Relaxed structures: P-3m1 Ba3MgNb2O9(0001) on Cmcm Ta3N5(110)

2 cells of Ba3MgNb2O9(0001) on 1 of Ta3N5(110), with [2-1-10] along [1-10]; the film is strained by +2.9% and −5.0% in the plane and +0.8% along its normal. The learned potential PET-MAD placed the film on the substrate, for up to three pairs of terminations. DFT then relaxed up to 6 Å on each side of the interface, with the rest of the substrate held and the rest of the film rigid, and the same atoms of each slab alone.

The interface (18 Ba, 6 Mg, 70 N, 12 Nb, 54 O and 42 Ta atoms), relaxed in r2SCAN+rVV10:
202
Lattice="5.4743 0 0 0 10.272 0 0 0 60.48" pbc="T T F"
N 0.017 5.902 7.422
N 0.022 9.509 7.424
N 0.725 2.568 7.725
Ta 0.86 7.705 7.958
Ta 1.366 0.642 8.143
Ta 1.364 4.5 8.142
N 2.422 6.398 8.265
N 2.427 9.009 8.26
N 3.302 1.212 8.625
N 3.303 3.927 8.62
Ta 4.069 5.758 8.901
Ta 4.071 9.65 8.903
Ta 4.644 2.568 9.178
N 5.16 7.705 9.449
N 0.367 0.751 9.711
N 0.366 4.384 9.71
N 3.914 5.898 11.016
N 3.913 9.512 11.015
N 4.569 2.568 11.271
Ta 4.955 7.702 11.475
Ta 0.092 0.607 11.703
Ta 0.092 4.526 11.703
N 0.919 6.36 12.056
N 0.922 9.046 12.057
N 1.83 1.224 12.323
N 1.83 3.912 12.323
Ta 2.659 5.753 12.637
Ta 2.659 9.655 12.637
Ta 3.265 2.568 12.866
N 3.649 7.704 13.011
N 4.333 0.757 13.27
N 4.333 4.379 13.27
N 2.53 5.893 14.659
N 2.53 9.515 14.659
N 3.214 2.568 14.918
Ta 3.597 7.704 15.063
Ta 4.203 0.617 15.292
Ta 4.203 4.519 15.292
N 5.033 6.36 15.606
N 5.033 9.048 15.606
N 0.459 1.224 15.947
N 0.459 3.912 15.947
Ta 1.289 5.753 16.26
Ta 1.289 9.655 16.26
Ta 1.895 2.568 16.49
N 2.278 7.704 16.635
N 2.962 0.757 16.893
N 2.962 4.379 16.893
N 1.159 5.893 18.282
N 1.159 9.515 18.282
N 1.843 2.568 18.541
Ta 2.226 7.704 18.686
Ta 2.832 0.617 18.915
Ta 2.832 4.519 18.915
N 3.662 6.36 19.229
N 3.662 9.048 19.229
N 4.563 1.224 19.57
N 4.563 3.912 19.57
Ta 5.392 5.753 19.884
Ta 5.392 9.655 19.884
Ta 0.524 2.568 20.113
N 0.907 7.704 20.258
N 1.591 0.757 20.517
N 1.591 4.379 20.517
N 5.263 5.893 21.906
N 5.263 9.515 21.906
N 0.472 2.568 22.164
Ta 0.856 7.704 22.31
Ta 1.462 0.617 22.539
Ta 1.462 4.519 22.539
N 2.291 6.36 22.852
N 2.291 9.048 22.852
N 3.192 1.224 23.193
N 3.192 3.912 23.193
Ta 4.021 5.753 23.507
Ta 4.021 9.655 23.507
Ta 4.627 2.568 23.736
N 5.011 7.704 23.882
N 0.221 0.757 24.14
N 0.221 4.379 24.14
N 3.892 5.893 25.529
N 3.892 9.515 25.529
N 4.576 2.568 25.788
Ta 4.959 7.704 25.933
Ta 0.091 0.617 26.162
Ta 0.091 4.519 26.162
N 0.924 6.359 26.435
N 0.923 9.046 26.48
N 1.815 1.214 26.836
N 1.822 3.911 26.797
Ta 2.647 5.742 27.066
Ta 2.648 9.636 27.174
Ta 3.252 2.539 27.359
N 3.663 7.707 27.541
N 4.326 4.385 27.742
N 4.316 0.746 27.78
N 2.475 5.876 29.058
N 2.44 9.505 29.212
N 3.165 2.584 29.392
Ta 3.572 7.746 29.619
Ta 4.213 4.462 29.743
Ta 4.116 0.572 29.83
N 5.015 9.047 30.137
N 0.433 3.846 30.434
N 4.93 6.292 30.379
Ta 1.45 5.723 30.624
N 0.323 1.235 30.679
Ta 1.914 2.596 31.016
Ta 1.255 9.751 30.954
N 2.146 7.594 31.074
N 2.844 0.787 31.333
N 2.917 4.438 31.306
Mg 4.473 5.719 32.448
O 0.579 9.666 32.957
O 1.788 2.636 33.065
O 0.792 5.141 33.208
Ba 4.573 2.089 33.267
O 4.609 7.392 33.546
Ba 1.982 7.468 33.652
O 3.29 9.928 33.739
O 3.55 4.703 33.824
Nb 1.889 4.115 34.422
Nb 4.75 9.091 34.37
O 0.55 3.204 35.612
O 4.834 0.631 35.684
Ba 1.998 0.602 35.787
O 3.232 3.017 35.768
O 1.913 5.705 35.761
O 3.414 8.255 35.84
O 0.641 8.365 35.767
Ba 4.69 5.741 35.885
Nb 4.69 2.308 36.983
Nb 1.99 7.491 37.05
O 0.599 1.491 38.08
O 3.359 1.487 38.077
O 4.721 3.951 38.08
Ba 1.98 4.069 38.135
O 0.622 6.623 38.077
O 3.336 6.627 38.08
O 1.984 9.087 38.08
Ba 4.717 9.205 38.135
Mg 1.981 0.615 39.318
Mg 4.718 5.751 39.318
Ba 4.718 2.296 40.496
Ba 1.98 7.432 40.496
O 1.979 2.413 40.556
O 0.622 4.875 40.556
O 3.338 4.879 40.557
O 4.717 7.549 40.556
O 0.601 10.015 40.557
O 3.36 10.011 40.556
Nb 1.98 4.038 41.605
Nb 4.718 9.174 41.605
Ba 1.98 0.615 42.883
O 4.716 0.616 42.882
O 0.61 3.181 42.881
O 3.346 3.185 42.885
O 1.979 5.752 42.882
Ba 4.717 5.751 42.883
O 0.609 8.321 42.885
O 3.347 8.317 42.881
Nb 4.718 2.326 44.159
Nb 1.98 7.463 44.159
O 0.599 1.491 45.211
O 3.359 1.487 45.208
O 4.721 3.951 45.211
O 0.622 6.623 45.208
O 3.336 6.627 45.211
O 1.984 9.087 45.211
Ba 1.98 4.069 45.267
Ba 4.717 9.205 45.267
Mg 1.981 0.615 46.449
Mg 4.718 5.751 46.449
Ba 4.718 2.296 47.628
Ba 1.98 7.432 47.628
O 1.979 2.413 47.687
O 0.622 4.875 47.688
O 3.338 4.879 47.688
O 4.717 7.549 47.687
O 0.601 10.015 47.688
O 3.36 10.011 47.688
Nb 1.981 4.059 48.745
Nb 4.718 9.175 48.757
Ba 1.98 0.661 49.862
O 4.713 0.576 50.042
O 0.623 3.166 50.036
O 3.335 3.167 50.04
O 1.98 5.731 50.015
O 0.617 8.376 50.025
O 3.341 8.377 50.023
Ba 4.72 5.747 50.054
Nb 4.718 2.404 51.348
Nb 1.983 7.435 51.346
O 0.606 6.64 52.239
O 3.357 6.632 52.235
O 4.729 3.968 52.29
Ba 4.723 9.053 52.267
O 0.563 1.504 52.428
O 3.383 1.54 52.441
Ba 1.987 4.275 52.419
O 1.986 9.069 52.508
Mg 1.983 0.56 53.065

The strained slab of P-3m1 Ba3MgNb2O9(0001) alone (18 Ba, 6 Mg, 12 Nb and 54 O atoms), relaxed in r2SCAN+rVV10:
90
Lattice="5.4743 0 0 0 10.272 0 0 0 33.6" pbc="T T F"
Mg 4.64 5.712 6.642
O 2.981 5.045 7.048
Ba 4.755 2.032 7.243
O 4.788 7.475 7.226
O 2.079 2.393 7.364
O 0.344 4.543 7.406
Ba 1.997 7.599 7.378
O 3.34 9.906 7.415
O 0.615 9.988 7.416
Nb 1.97 3.959 8.299
Nb 4.737 9.156 8.326
Ba 1.996 0.592 9.61
O 4.713 0.608 9.641
O 3.426 3.241 9.561
O 1.967 5.765 9.601
O 0.68 3.112 9.684
O 3.378 8.227 9.651
O 0.623 8.268 9.657
Ba 4.728 5.697 9.807
Nb 4.74 2.294 10.913
Nb 1.992 7.448 10.911
O 0.609 1.472 11.975
O 3.369 1.468 11.972
O 4.731 3.932 11.975
Ba 1.99 4.05 12.03
O 0.632 6.604 11.972
O 3.346 6.608 11.975
O 1.994 9.069 11.975
Ba 4.727 9.186 12.03
Mg 1.991 0.596 13.213
Mg 4.728 5.732 13.213
Ba 4.728 2.277 14.391
Ba 1.99 7.413 14.391
O 1.989 2.394 14.451
O 0.632 4.856 14.451
O 3.348 4.86 14.452
O 4.727 7.53 14.451
O 0.611 9.996 14.452
O 3.37 9.992 14.451
Nb 1.99 4.019 15.5
Nb 4.728 9.155 15.5
Ba 1.99 0.596 16.778
O 4.726 0.597 16.777
O 0.62 3.162 16.776
O 3.356 3.166 16.78
O 1.989 5.733 16.777
Ba 4.727 5.732 16.778
O 0.619 8.302 16.78
O 3.357 8.298 16.776
Nb 4.728 2.308 18.054
Nb 1.99 7.444 18.054
O 0.609 1.472 19.106
O 3.369 1.468 19.103
O 4.731 3.932 19.106
O 0.632 6.604 19.103
O 3.346 6.608 19.106
O 1.994 9.069 19.106
Ba 1.99 4.05 19.162
Ba 4.727 9.186 19.162
Mg 1.991 0.596 20.344
Mg 4.728 5.732 20.344
Ba 4.728 2.277 21.523
Ba 1.99 7.413 21.523
O 1.989 2.394 21.582
O 0.632 4.856 21.583
O 3.348 4.86 21.583
O 4.727 7.53 21.582
O 0.611 9.996 21.583
O 3.37 9.992 21.583
Nb 1.991 4.04 22.64
Nb 4.728 9.156 22.652
Ba 1.99 0.642 23.757
O 4.723 0.557 23.937
O 0.633 3.147 23.931
O 3.345 3.148 23.935
O 1.99 5.712 23.91
Ba 4.73 5.728 23.949
O 0.627 8.357 23.92
O 3.351 8.358 23.918
Nb 4.728 2.385 25.243
Nb 1.993 7.416 25.241
O 0.616 6.622 26.134
O 3.367 6.613 26.13
O 4.739 3.949 26.185
Ba 4.733 9.034 26.162
O 0.573 1.485 26.323
O 3.393 1.521 26.336
Ba 1.997 4.256 26.314
O 1.996 9.05 26.403
Mg 1.993 0.541 26.96
